Relaxed structures from a DFT study of these cases:
- a 2-atom W cluster on bare α-Al2O3(0001)
- a single W adatom on bare α-Al2O3(0001)
- a 3-atom W cluster on bare α-Al2O3(0001)
- a 4-atom W cluster on bare α-Al2O3(0001)
- a 5-atom W cluster on bare α-Al2O3(0001)
- a 6-atom W cluster on bare α-Al2O3(0001)

They can include metastable forms and reference structures, such as a clean host or a free molecule. Learned potentials proposed many of the starting structures, and made any amorphous part.

A slab (Al56O84W4), relaxed in rev-vdW-DF2 with the first 35 atoms held:
144
Lattice="12.5758 0 0 -6.2879 10.891 0 0 0 25.3" pbc="T T F"
Al 0.001 0 2
Al 8.085 1.556 2
Al 3.594 3.112 2
Al -0.897 4.668 2
Al 7.187 6.224 2
Al 2.696 7.78 2
Al -1.796 9.336 2
O 11.002 0.59 2.137
O 1.299 1.069 2.137
O 3.871 1.453 2.137
O 6.511 2.146 2.137
O 9.383 2.625 2.137
O -0.621 3.009 2.137
O 2.019 3.702 2.137
O 4.892 4.181 2.137
O 7.464 4.565 2.137
O -2.472 5.258 2.137
O 0.401 5.737 2.137
O 2.972 6.121 2.137
O 5.612 6.814 2.137
O -4.091 7.293 2.137
O -1.519 7.677 2.137
O 1.121 8.369 2.137
O 3.994 8.848 2.137
O 6.565 9.233 2.137
O -3.37 9.925 2.137
O -0.498 10.404 2.137
O 2.074 10.789 2.137
Al 5.39 1.038 3.002
Al 0.899 2.593 3.002
Al 8.984 4.149 3.002
Al 4.492 5.705 3.002
Al 0.001 7.261 3.002
Al -4.49 8.817 3.002
Al 3.594 10.373 3.002
Al 2.698 0.521 3.299
Al 10.777 2.076 3.299
Al 6.289 3.631 3.305
Al 1.796 5.186 3.305
Al -2.694 6.744 3.305
Al 5.391 8.295 3.299
Al 0.9 9.853 3.305
O 4.28 0.066 4.302
O 6.789 0.559 4.301
O 9.592 0.938 4.299
O -0.217 1.627 4.28
O 2.305 2.116 4.299
O 5.106 2.494 4.306
O 7.865 3.174 4.307
O 10.38 3.674 4.302
O 0.615 4.05 4.303
O 3.379 4.733 4.301
O 5.896 5.224 4.306
O 8.698 5.6 4.302
O -1.117 6.286 4.309
O 1.404 6.78 4.308
O 4.206 7.152 4.302
O 6.969 7.838 4.299
O -3.087 8.335 4.303
O -0.285 8.716 4.309
O 2.475 9.398 4.303
O 4.989 9.889 4.281
O -4.769 10.267 4.28
Al 0.001 0 5.125
Al 8.081 1.551 5.204
Al 3.592 3.118 5.204
Al -0.899 4.666 5.206
Al 7.193 6.223 5.204
Al 2.698 7.779 5.206
Al -1.796 9.338 5.206
Al 5.399 1.039 5.611
Al 0.902 2.605 5.635
Al 8.978 4.156 5.612
Al 4.489 5.697 5.612
Al 0.001 7.261 5.626
Al -4.482 8.809 5.635
Al 3.583 10.369 5.635
O 8.365 0.119 6.511
O 11.19 0.492 6.46
O 1.12 0.955 6.459
O 3.884 1.657 6.521
O 6.682 2.033 6.53
O 9.201 2.534 6.521
O -0.63 3.22 6.493
O 2.209 3.589 6.51
O 4.709 4.089 6.53
O 7.476 4.77 6.53
O -2.314 5.135 6.55
O 0.217 5.637 6.523
O 2.999 6.32 6.549
O 5.782 6.7 6.521
O 8.293 7.184 6.511
O -1.514 7.886 6.524
O 1.299 8.26 6.523
O 3.816 8.735 6.493
O 6.556 9.444 6.46
O -3.184 9.828 6.493
O -0.683 10.328 6.549
Al 2.693 0.525 7.443
Al 10.777 2.07 7.441
Al 5.397 8.297 7.442
Al 6.289 3.631 7.529
Al 1.79 5.171 7.536
Al -2.704 6.757 7.537
Al 0.916 9.855 7.536
Al 0.001 0 7.655
Al 8.116 1.535 7.821
Al 3.561 3.096 7.821
Al -0.88 4.646 7.821
Al 7.19 6.261 7.821
Al 2.706 7.805 7.82
Al -1.824 9.332 7.821
O -0.366 1.548 8.596
O 5.132 9.799 8.597
O -4.764 10.437 8.598
O 6.989 0.445 8.711
O 9.672 1.112 8.683
O 2.417 1.962 8.682
O 5.1 2.695 8.685
O 7.694 3.068 8.686
O -2.003 3.522 8.719
O 0.633 4.226 8.675
O 3.181 4.617 8.711
O 6.073 5.129 8.686
O 8.697 5.83 8.711
O -1.299 6.18 8.692
O 1.587 6.676 8.692
O 4.24 7.394 8.719
O 6.779 7.82 8.682
O -2.945 8.231 8.676
O -0.286 8.928 8.692
O 2.312 9.326 8.675
O -2.234 10.866 8.718
Al 5.397 1.028 8.783
Al 8.99 4.16 8.784
Al 4.48 5.705 8.785
Al 0.001 7.261 8.85
Al 0.929 2.654 9.318
Al -4.454 8.762 9.318
Al 3.525 10.367 9.318
W 11.653 1.09 10.649
W 1.399 0.253 10.655
W 5.803 9.553 10.653
W 12.57 0.005 12.628

A slab (Al56O84W5, net moment 2 μB), relaxed in r2SCAN+rVV10 with the first 35 atoms held:
145
Lattice="12.5758 0 0 -6.2879 10.891 0 0 0 25.3" pbc="T T F"
Al 0.001 0 2
Al 8.085 1.556 2
Al 3.594 3.112 2
Al -0.897 4.668 2
Al 7.187 6.224 2
Al 2.696 7.78 2
Al -1.796 9.336 2
O 11.002 0.59 2.137
O 1.299 1.069 2.137
O 3.871 1.453 2.137
O 6.511 2.146 2.137
O 9.383 2.625 2.137
O -0.621 3.009 2.137
O 2.019 3.702 2.137
O 4.892 4.181 2.137
O 7.464 4.565 2.137
O -2.472 5.258 2.137
O 0.401 5.737 2.137
O 2.972 6.121 2.137
O 5.612 6.814 2.137
O -4.091 7.293 2.137
O -1.519 7.677 2.137
O 1.121 8.369 2.137
O 3.994 8.848 2.137
O 6.565 9.233 2.137
O -3.37 9.925 2.137
O -0.498 10.404 2.137
O 2.074 10.789 2.137
Al 5.39 1.038 3.002
Al 0.899 2.593 3.002
Al 8.984 4.149 3.002
Al 4.492 5.705 3.002
Al 0.001 7.261 3.002
Al -4.49 8.817 3.002
Al 3.594 10.373 3.002
Al 2.694 0.521 3.276
Al 10.779 2.077 3.284
Al 6.292 3.634 3.282
Al 1.796 5.188 3.288
Al -2.694 6.738 3.283
Al 5.388 8.296 3.279
Al 0.904 9.852 3.286
O 4.29 0.057 4.284
O 6.787 0.563 4.286
O 9.598 0.935 4.281
O -0.213 1.63 4.264
O 2.312 2.12 4.291
O 5.099 2.489 4.274
O 7.862 3.163 4.291
O 10.383 3.674 4.284
O 0.611 4.05 4.296
O 3.373 4.739 4.28
O 5.893 5.221 4.273
O 8.697 5.59 4.274
O -1.112 6.292 4.294
O 1.397 6.788 4.29
O 4.2 7.152 4.278
O 6.974 7.839 4.272
O -3.09 8.331 4.274
O -0.288 8.734 4.306
O 2.476 9.397 4.279
O 4.991 9.896 4.268
O -4.768 10.271 4.261
Al -0.001 0.01 5.112
Al 8.098 1.547 5.193
Al 3.597 3.139 5.177
Al -0.907 4.669 5.195
Al 7.191 6.209 5.159
Al 2.694 7.78 5.179
Al -1.815 9.318 5.176
Al 5.405 1.05 5.517
Al 0.896 2.624 5.616
Al 8.979 4.145 5.593
Al 4.481 5.699 5.607
Al 0.008 7.261 5.607
Al -4.482 8.789 5.593
Al 3.582 10.382 5.617
O 8.352 0.117 6.449
O 1.104 0.966 6.424
O 5.797 6.703 6.435
O 8.299 7.168 6.449
O 3.82 8.73 6.438
O 6.574 9.46 6.41
O -3.175 9.816 6.424
O 11.203 0.486 6.456
O 3.915 1.632 6.481
O 6.636 2.013 6.519
O 9.19 2.529 6.482
O -0.622 3.204 6.491
O 2.226 3.595 6.487
O 4.702 4.075 6.46
O 7.463 4.766 6.477
O -2.302 5.136 6.496
O 0.227 5.637 6.505
O 2.996 6.347 6.516
O -1.505 7.911 6.485
O 1.293 8.269 6.497
O -0.714 10.432 6.626
Al 2.676 0.519 7.275
Al 5.418 8.296 7.274
Al 10.77 2.049 7.484
Al 6.271 3.646 7.505
Al 1.817 5.184 7.529
Al -2.708 6.74 7.489
Al 0.949 9.861 7.543
Al 7.185 6.231 7.739
Al 6.281 10.881 7.658
Al 8.113 1.533 7.795
Al 3.586 3.153 7.78
Al -0.862 4.633 7.787
Al 2.718 7.812 7.776
Al -1.85 9.307 7.808
Al 5.395 0.994 8.258
O 6.798 7.811 8.539
O 5.127 9.747 8.533
O -4.711 10.402 8.482
O 6.971 0.448 8.639
O 9.637 1.093 8.587
O 2.418 1.976 8.558
O 5.096 2.656 8.587
O 7.692 3.085 8.616
O -2.004 3.533 8.649
O 0.656 4.191 8.64
O 6.043 5.145 8.605
O 8.69 5.805 8.633
O -1.286 6.181 8.627
O -2.981 8.21 8.599
O -0.297 8.918 8.641
O 2.355 9.342 8.602
O 3.995 0.001 8.675
O -0.369 1.452 8.691
O 3.24 4.67 8.677
O 1.598 6.689 8.654
O 4.283 7.399 8.68
Al 8.994 4.146 8.766
Al 0.008 7.26 8.789
Al 4.523 5.721 9.113
Al 0.911 2.596 9.265
Al -4.472 8.727 9.317
Al 3.536 10.418 9.327
W 2.242 0.353 10.206
W 5.38 8.593 10.251
W -0.271 0.599 10.836
W -5.174 9.763 11.677
W 4.337 9.89 11.794

A slab (Al56O84W5, net moment 2 μB), relaxed in r2SCAN+rVV10 with the first 35 atoms held:
145
Lattice="12.5758 0 0 -6.2879 10.891 0 0 0 25.3" pbc="T T F"
Al 0.001 0 2
Al 8.085 1.556 2
Al 3.594 3.112 2
Al -0.897 4.668 2
Al 7.187 6.224 2
Al 2.696 7.78 2
Al -1.796 9.336 2
O 11.002 0.59 2.137
O 1.299 1.069 2.137
O 3.871 1.453 2.137
O 6.511 2.146 2.137
O 9.383 2.625 2.137
O -0.621 3.009 2.137
O 2.019 3.702 2.137
O 4.892 4.181 2.137
O 7.464 4.565 2.137
O -2.472 5.258 2.137
O 0.401 5.737 2.137
O 2.972 6.121 2.137
O 5.612 6.814 2.137
O -4.091 7.293 2.137
O -1.519 7.677 2.137
O 1.121 8.369 2.137
O 3.994 8.848 2.137
O 6.565 9.233 2.137
O -3.37 9.925 2.137
O -0.498 10.404 2.137
O 2.074 10.789 2.137
Al 5.39 1.038 3.002
Al 0.899 2.593 3.002
Al 8.984 4.149 3.002
Al 4.492 5.705 3.002
Al 0.001 7.261 3.002
Al -4.49 8.817 3.002
Al 3.594 10.373 3.002
Al 2.695 0.518 3.282
Al 10.784 2.079 3.285
Al 6.289 3.635 3.285
Al 1.793 5.184 3.285
Al -2.694 6.74 3.285
Al 5.396 8.294 3.287
Al 0.893 9.855 3.273
O 4.282 0.073 4.257
O 6.807 0.564 4.282
O 9.594 0.933 4.28
O -0.223 1.603 4.299
O 2.294 2.122 4.283
O 5.107 2.498 4.284
O 7.87 3.182 4.274
O 10.387 3.668 4.284
O 0.609 4.034 4.28
O 3.373 4.742 4.292
O 5.889 5.24 4.289
O 8.696 5.594 4.279
O -1.113 6.28 4.28
O 1.397 6.773 4.276
O 4.199 7.182 4.311
O 6.966 7.842 4.284
O -3.093 8.334 4.264
O -0.277 8.713 4.261
O 2.495 9.391 4.287
O 4.994 9.894 4.294
O -4.779 10.269 4.277
Al -1.796 9.332 5.122
Al 8.086 1.589 5.173
Al 3.59 3.123 5.181
Al -0.896 4.661 5.19
Al 7.195 6.224 5.189
Al 2.662 7.756 5.175
Al -6.269 10.871 5.199
Al 3.607 10.381 5.507
Al 5.391 1.061 5.596
Al 0.89 2.6 5.587
Al 8.988 4.159 5.595
Al 4.499 5.719 5.607
Al -0.015 7.233 5.611
Al -4.486 8.795 5.618
O 3.861 1.678 6.438
O -1.507 7.904 6.434
O 1.314 8.265 6.43
O -3.174 9.837 6.408
O -0.696 10.304 6.41
O 8.402 0.076 6.477
O 11.127 0.441 6.534
O 1.112 0.97 6.486
O 6.716 2.018 6.471
O 9.198 2.534 6.474
O -0.608 3.201 6.496
O 2.179 3.575 6.52
O 4.705 4.091 6.484
O 7.474 4.761 6.494
O -2.29 5.145 6.487
O 0.221 5.61 6.455
O 2.984 6.365 6.494
O 5.783 6.719 6.509
O 8.306 7.163 6.452
O 6.593 9.456 6.488
O 3.792 8.892 6.644
Al 2.718 0.513 7.342
Al 0.857 9.849 7.264
Al 10.784 2.082 7.512
Al 6.289 3.613 7.495
Al 1.77 5.208 7.513
Al -2.666 6.754 7.48
Al 5.457 8.294 7.572
Al -1.819 9.328 7.676
Al 8.073 1.553 7.771
Al 3.621 3.094 7.775
Al -0.89 4.709 7.784
Al 7.218 6.239 7.777
Al 2.643 7.756 7.818
Al -6.215 10.851 7.826
Al 3.65 10.331 8.185
O 4.118 0.016 8.546
O -2.928 8.239 8.514
O -0.247 8.916 8.532
O 6.901 0.388 8.575
O 9.598 1.087 8.571
O -0.364 1.509 8.624
O 5.139 2.645 8.586
O -2.008 3.563 8.637
O 3.199 4.632 8.631
O 6.079 5.116 8.633
O 8.73 5.803 8.642
O -1.261 6.24 8.615
O 1.487 6.69 8.617
O -4.649 10.438 8.645
O 2.491 1.956 8.665
Al 0.912 2.603 8.744
O 7.69 3.058 8.655
O 0.621 4.257 8.653
O 4.197 7.361 8.653
O 6.854 7.76 8.652
O 2.243 9.357 8.656
O 5.208 9.78 8.653
Al 8.988 4.141 8.777
Al 4.501 5.701 8.79
Al -4.425 8.749 9.245
Al 5.418 1.087 9.299
Al -0.031 7.24 9.33
W 0.658 9.723 10.198
W 3.115 0.029 10.435
W -2.924 8.926 11.56
W 5.219 0.046 11.708
W -0.511 8.542 11.835

A slab (Al56O84W5, net moment 2 μB), relaxed in r2SCAN+rVV10 with the first 35 atoms held:
145
Lattice="12.5758 0 0 -6.2879 10.891 0 0 0 25.3" pbc="T T F"
Al 0.001 0 2
Al 8.085 1.556 2
Al 3.594 3.112 2
Al -0.897 4.668 2
Al 7.187 6.224 2
Al 2.696 7.78 2
Al -1.796 9.336 2
O 11.002 0.59 2.137
O 1.299 1.069 2.137
O 3.871 1.453 2.137
O 6.511 2.146 2.137
O 9.383 2.625 2.137
O -0.621 3.009 2.137
O 2.019 3.702 2.137
O 4.892 4.181 2.137
O 7.464 4.565 2.137
O -2.472 5.258 2.137
O 0.401 5.737 2.137
O 2.972 6.121 2.137
O 5.612 6.814 2.137
O -4.091 7.293 2.137
O -1.519 7.677 2.137
O 1.121 8.369 2.137
O 3.994 8.848 2.137
O 6.565 9.233 2.137
O -3.37 9.925 2.137
O -0.498 10.404 2.137
O 2.074 10.789 2.137
Al 5.39 1.038 3.002
Al 0.899 2.593 3.002
Al 8.984 4.149 3.002
Al 4.492 5.705 3.002
Al 0.001 7.261 3.002
Al -4.49 8.817 3.002
Al 3.594 10.373 3.002
Al 2.696 0.514 3.287
Al 10.774 2.072 3.281
Al 6.291 3.629 3.285
Al 1.802 5.192 3.285
Al -2.697 6.747 3.273
Al 5.389 8.299 3.287
Al 0.901 9.853 3.286
O 4.276 0.072 4.278
O 6.796 0.562 4.286
O 9.597 0.933 4.28
O -0.21 1.613 4.296
O 2.301 2.123 4.302
O 5.111 2.489 4.284
O 7.876 3.168 4.287
O 10.398 3.66 4.272
O 0.612 4.032 4.278
O 3.361 4.71 4.308
O 5.879 5.221 4.278
O 8.693 5.596 4.268
O -1.112 6.293 4.258
O 1.406 6.783 4.279
O 4.197 7.149 4.285
O 6.962 7.849 4.274
O -3.098 8.354 4.267
O -0.28 8.721 4.27
O 2.486 9.401 4.279
O 4.99 9.896 4.279
O -4.783 10.288 4.3
Al -0.894 4.688 5.12
Al 8.095 1.545 5.188
Al 3.622 3.09 5.197
Al 7.174 6.222 5.151
Al 2.697 7.787 5.189
Al -1.796 9.348 5.155
Al 6.262 10.876 5.204
Al 0.892 2.582 5.528
Al 5.406 1.037 5.598
Al 8.963 4.124 5.602
Al 4.476 5.706 5.598
Al 0.03 7.278 5.605
Al -4.499 8.846 5.609
Al 3.589 10.366 5.592
O -2.276 5.131 6.393
O 0.213 5.623 6.433
O 8.298 7.187 6.413
O -1.531 7.912 6.39
O 8.384 0.108 6.497
O 11.166 0.47 6.492
O 3.893 1.661 6.488
O 6.699 2.044 6.483
O 9.223 2.523 6.483
O -0.592 3.192 6.526
O 4.68 4.083 6.499
O 7.463 4.79 6.459
O 2.969 6.321 6.498
O 5.782 6.704 6.472
O 1.323 8.272 6.454
O 3.817 8.757 6.489
O 6.565 9.469 6.473
O -3.181 9.808 6.494
O -0.673 10.313 6.477
O 1.118 1.023 6.554
O 2.081 3.548 6.603
Al -2.688 6.74 7.198
Al 2.72 0.472 7.548
Al 10.769 2.062 7.495
Al 6.321 3.639 7.493
Al 1.761 5.244 7.546
Al 5.403 8.304 7.486
Al 0.897 9.834 7.496
Al -0.92 4.722 7.666
Al 7.2 6.234 7.727
Al -1.762 9.307 7.741
Al 8.096 1.588 7.776
Al 3.61 3.099 7.812
Al 2.67 7.78 7.78
Al -6.265 10.871 7.824
Al 0.934 2.61 8.231
O -1.278 6.331 8.426
O 8.785 5.781 8.536
O 6.981 0.455 8.632
O -0.389 1.565 8.605
O 2.481 1.977 8.629
O 5.139 2.688 8.646
O 7.718 3.119 8.61
O 3.187 4.644 8.645
O 6.089 5.132 8.626
O 1.52 6.704 8.632
O 4.214 7.365 8.626
O 6.826 7.757 8.579
O -2.948 8.167 8.605
O -0.261 8.868 8.579
O 2.301 9.312 8.641
O 9.615 1.17 8.657
O -2.043 3.69 8.702
O 0.53 4.255 8.657
O 5.168 9.781 8.657
O -4.747 10.391 8.663
Al 3.594 10.389 8.743
O -2.166 10.813 8.652
Al 5.401 1.022 8.788
Al 4.5 5.708 8.767
Al -4.519 8.775 9.212
Al 8.872 4.163 9.341
Al 0.012 7.291 9.289
W -2.643 6.724 10.11
W -1.316 4.395 10.64
W -0.898 6.488 11.86
W 9.438 4.729 11.992
W -3.162 7.152 12.364

A slab (Al56O84W5, net moment 2 μB), relaxed in r2SCAN+rVV10 with the first 35 atoms held:
145
Lattice="12.5758 0 0 -6.2879 10.891 0 0 0 25.3" pbc="T T F"
Al 0.001 0 2
Al 8.085 1.556 2
Al 3.594 3.112 2
Al -0.897 4.668 2
Al 7.187 6.224 2
Al 2.696 7.78 2
Al -1.796 9.336 2
O 11.002 0.59 2.137
O 1.299 1.069 2.137
O 3.871 1.453 2.137
O 6.511 2.146 2.137
O 9.383 2.625 2.137
O -0.621 3.009 2.137
O 2.019 3.702 2.137
O 4.892 4.181 2.137
O 7.464 4.565 2.137
O -2.472 5.258 2.137
O 0.401 5.737 2.137
O 2.972 6.121 2.137
O 5.612 6.814 2.137
O -4.091 7.293 2.137
O -1.519 7.677 2.137
O 1.121 8.369 2.137
O 3.994 8.848 2.137
O 6.565 9.233 2.137
O -3.37 9.925 2.137
O -0.498 10.404 2.137
O 2.074 10.789 2.137
Al 5.39 1.038 3.002
Al 0.899 2.593 3.002
Al 8.984 4.149 3.002
Al 4.492 5.705 3.002
Al 0.001 7.261 3.002
Al -4.49 8.817 3.002
Al 3.594 10.373 3.002
Al 2.695 0.521 3.284
Al 10.778 2.075 3.283
Al 6.289 3.628 3.28
Al 1.8 5.187 3.289
Al -2.692 6.743 3.277
Al 5.387 8.299 3.281
Al 0.901 9.853 3.287
O 4.277 0.065 4.284
O 6.792 0.555 4.284
O 9.594 0.927 4.279
O -0.216 1.624 4.282
O 2.304 2.122 4.289
O 5.104 2.483 4.281
O 7.87 3.165 4.275
O 10.386 3.667 4.281
O 0.613 4.054 4.296
O 3.376 4.732 4.29
O 5.886 5.226 4.261
O 8.704 5.599 4.258
O -1.103 6.289 4.286
O 1.399 6.782 4.292
O 4.2 7.159 4.287
O 6.969 7.85 4.258
O -3.084 8.343 4.279
O -0.287 8.714 4.291
O 2.48 9.392 4.288
O 4.99 9.899 4.281
O -4.776 10.274 4.284
Al 7.187 6.221 5.099
Al -0.004 0.009 5.171
Al 8.09 1.549 5.176
Al 3.602 3.113 5.185
Al -0.901 4.667 5.182
Al 2.692 7.774 5.193
Al -1.798 9.344 5.177
Al 5.393 1.027 5.58
Al 0.903 2.605 5.593
Al 8.986 4.13 5.598
Al 4.484 5.701 5.614
Al 0.016 7.262 5.586
Al -4.497 8.837 5.596
Al 3.589 10.374 5.584
O 7.452 4.774 6.405
O -2.273 5.154 6.435
O 5.802 6.72 6.436
O 8.293 7.189 6.404
O 6.556 9.45 6.449
O 8.374 0.09 6.488
O 11.166 0.473 6.493
O 1.115 0.984 6.468
O 3.9 1.651 6.503
O 6.682 2.021 6.478
O 9.191 2.506 6.46
O -0.609 3.226 6.488
O 2.199 3.6 6.499
O 4.718 4.068 6.463
O 2.982 6.343 6.493
O -1.513 7.874 6.487
O 1.295 8.25 6.497
O 3.812 8.752 6.493
O -3.181 9.798 6.481
O -0.688 10.304 6.494
O 0.2 5.682 6.555
Al -2.712 6.737 7.316
Al 6.309 3.623 7.422
Al 5.388 8.303 7.4
Al 2.693 0.519 7.472
Al 10.762 2.087 7.488
Al 1.825 5.191 7.523
Al 0.902 9.833 7.489
Al 7.182 6.219 7.611
Al 8.091 1.559 7.763
Al 3.615 3.149 7.782
Al -0.934 4.658 7.789
Al 2.743 7.743 7.804
Al -1.83 9.308 7.778
Al -6.283 10.887 7.75
O 8.742 5.749 8.423
O 6.962 0.436 8.62
O 9.601 1.135 8.641
O -0.4 1.525 8.62
O 2.487 2.019 8.627
O 5.139 2.706 8.646
O 7.691 3.1 8.6
O 10.503 3.561 8.603
O 0.609 4.258 8.647
O 3.246 4.673 8.636
O 6.095 5.122 8.561
O 6.838 7.796 8.556
O -3.001 8.154 8.643
O -0.3 8.884 8.624
O 2.314 9.281 8.639
O 5.184 9.756 8.639
O -4.759 10.49 8.573
Al 5.38 1.026 8.701
O -1.381 6.192 8.729
O 1.59 6.669 8.67
Al -0.006 7.223 8.745
O 4.311 7.32 8.656
O -2.209 10.831 8.652
Al 0.902 2.595 8.759
Al 3.603 10.367 8.759
Al 8.973 4.101 9.194
Al -4.457 8.952 9.234
Al 4.513 5.673 9.261
W -3.571 6.495 10.366
W 6.374 7.401 10.54
W 6.788 5.058 10.771
W -4.533 8.409 11.882
W 7.957 6.133 12.533

A slab (Al56O84W5), relaxed in PBEsol with the first 35 atoms held:
145
Lattice="12.5758 0 0 -6.2879 10.891 0 0 0 25.3" pbc="T T F"
Al 0.001 0 2
Al 8.085 1.556 2
Al 3.594 3.112 2
Al -0.897 4.668 2
Al 7.187 6.224 2
Al 2.696 7.78 2
Al -1.796 9.336 2
O 11.002 0.59 2.137
O 1.299 1.069 2.137
O 3.871 1.453 2.137
O 6.511 2.146 2.137
O 9.383 2.625 2.137
O -0.621 3.009 2.137
O 2.019 3.702 2.137
O 4.892 4.181 2.137
O 7.464 4.565 2.137
O -2.472 5.258 2.137
O 0.401 5.737 2.137
O 2.972 6.121 2.137
O 5.612 6.814 2.137
O -4.091 7.293 2.137
O -1.519 7.677 2.137
O 1.121 8.369 2.137
O 3.994 8.848 2.137
O 6.565 9.233 2.137
O -3.37 9.925 2.137
O -0.498 10.404 2.137
O 2.074 10.789 2.137
Al 5.39 1.038 3.002
Al 0.899 2.593 3.002
Al 8.984 4.149 3.002
Al 4.492 5.705 3.002
Al 0.001 7.261 3.002
Al -4.49 8.817 3.002
Al 3.594 10.373 3.002
Al 2.693 0.52 3.288
Al 10.778 2.076 3.296
Al 6.293 3.632 3.293
Al 1.794 5.188 3.298
Al -2.694 6.737 3.294
Al 5.389 8.297 3.292
Al 0.904 9.855 3.298
O 4.29 0.057 4.293
O 6.785 0.562 4.295
O 9.596 0.937 4.29
O -0.214 1.632 4.27
O 2.309 2.116 4.291
O 5.1 2.495 4.284
O 7.863 3.168 4.299
O 10.382 3.674 4.292
O 0.614 4.051 4.299
O 3.375 4.743 4.289
O 5.894 5.224 4.289
O 8.702 5.592 4.283
O -1.109 6.293 4.302
O 1.405 6.785 4.308
O 4.203 7.15 4.293
O 6.969 7.835 4.289
O -3.092 8.325 4.282
O -0.283 8.733 4.317
O 2.473 9.401 4.287
O 4.988 9.892 4.277
O -4.768 10.266 4.272
Al -0.005 0.011 5.132
Al 8.094 1.551 5.209
Al 3.589 3.134 5.18
Al -0.904 4.667 5.207
Al 7.202 6.208 5.181
Al 2.696 7.79 5.197
Al -1.818 9.314 5.181
Al 5.408 1.051 5.54
Al 0.89 2.616 5.626
Al 8.986 4.144 5.606
Al 4.49 5.7 5.595
Al 0.011 7.261 5.621
Al -4.487 8.793 5.613
Al 3.583 10.388 5.635
O 1.104 0.959 6.434
O 3.807 8.723 6.448
O 6.571 9.457 6.433
O -3.166 9.812 6.437
O 8.35 0.116 6.472
O 11.205 0.499 6.459
O 3.904 1.639 6.481
O 6.654 2.023 6.521
O 9.196 2.531 6.507
O -0.626 3.21 6.499
O 2.222 3.592 6.483
O 4.708 4.091 6.491
O 7.471 4.771 6.5
O -2.302 5.141 6.516
O 0.231 5.636 6.519
O 5.786 6.702 6.488
O 8.297 7.172 6.476
O -1.501 7.91 6.501
O 1.297 8.264 6.522
O 3.034 6.328 6.581
O -0.71 10.441 6.662
Al 2.672 0.507 7.297
Al 5.408 8.314 7.315
Al 10.774 2.045 7.515
Al 6.288 3.634 7.523
Al 1.796 5.166 7.545
Al -2.698 6.741 7.52
Al 0.946 9.867 7.574
Al 12.57 0 7.701
Al 8.118 1.53 7.821
Al 3.58 3.116 7.777
Al -0.866 4.626 7.811
Al 7.205 6.251 7.782
Al 2.72 7.835 7.823
Al -1.848 9.308 7.831
Al 5.394 0.979 8.333
O 5.05 9.775 8.479
O -4.699 10.381 8.506
O 9.635 1.098 8.638
O 2.417 1.958 8.56
O 5.099 2.656 8.602
O 6.066 5.141 8.649
O 6.814 7.824 8.625
O -2.957 8.199 8.64
O 6.982 0.45 8.688
O -0.373 1.479 8.703
O 7.684 3.08 8.65
O -1.997 3.527 8.684
O 0.65 4.19 8.668
O 3.192 4.613 8.695
Al 4.476 5.718 8.747
O 8.703 5.813 8.677
O -1.283 6.175 8.655
O 1.614 6.677 8.684
O 4.301 7.437 8.749
O -0.294 8.926 8.674
O 2.331 9.346 8.66
O -2.304 10.884 8.718
Al 8.997 4.142 8.753
Al 0.018 7.261 8.789
Al 0.921 2.594 9.306
Al -4.412 8.743 9.424
Al 3.504 10.424 9.412
W 2.221 0.404 10.224
W 5.523 8.854 10.24
W -0.284 0.597 10.865
W -5.105 9.899 11.806
W 4.434 9.92 11.898
